Relaxed structures from a DFT study of TaF5 adsorbed on a free monolayer of MoS2

They can include metastable forms and reference structures, such as a clean host or a free molecule. Learned potentials proposed many of the starting structures, and made any amorphous part.

A slab (F5Mo16S32Ta), relaxed in r2SCAN+rVV10 with the first atom held:
54
Lattice="12.6927 0 0 -6.3464 10.9922 0 0 0 24" pbc="T T F"
S 1.587 0.916 5
S 4.763 0.923 4.988
S 7.944 0.924 4.995
S 11.111 0.921 5.004
S -0.003 3.669 5.002
S 3.176 3.669 4.992
S 6.36 3.674 5
S 9.519 3.674 5.013
S -1.59 6.418 5.006
S 1.593 6.415 4.991
S 4.773 6.422 5.002
S 7.937 6.417 5.041
S -3.171 9.156 5.003
S 0.009 9.166 4.988
S 3.184 9.167 4.996
S 6.352 9.157 5.012
Mo 3.178 1.836 6.548
Mo 6.35 1.835 6.545
Mo 1.59 4.585 6.55
Mo 4.762 4.583 6.548
Mo 0.008 7.335 6.545
Mo 3.176 7.333 6.548
Mo -1.578 10.083 6.543
Mo 1.594 10.082 6.548
Mo 0.004 1.837 6.557
Mo 9.525 1.837 6.559
Mo -1.583 4.587 6.563
Mo 7.936 4.574 6.581
Mo -3.157 7.34 6.579
Mo 6.341 7.337 6.581
Mo -4.753 10.08 6.561
Mo 4.766 10.081 6.56
S 1.595 0.923 8.111
S 4.765 0.92 8.101
S 7.933 0.918 8.107
S 11.111 0.921 8.114
S 0.009 3.67 8.113
S 3.176 3.667 8.104
S 6.332 3.651 8.107
S 9.53 3.66 8.126
S -1.558 6.423 8.113
S 1.591 6.418 8.103
S 4.743 6.408 8.11
S 7.937 6.417 8.139
S -3.151 9.185 8.11
S 0.008 9.168 8.101
S 3.174 9.163 8.108
S 6.349 9.175 8.125
F -3.008 5.845 10.726
F 6.188 6.985 10.741
F 7.375 4.66 10.761
F -4.196 8.171 10.75
Ta 7.937 6.416 11.096
F 7.945 6.419 12.928
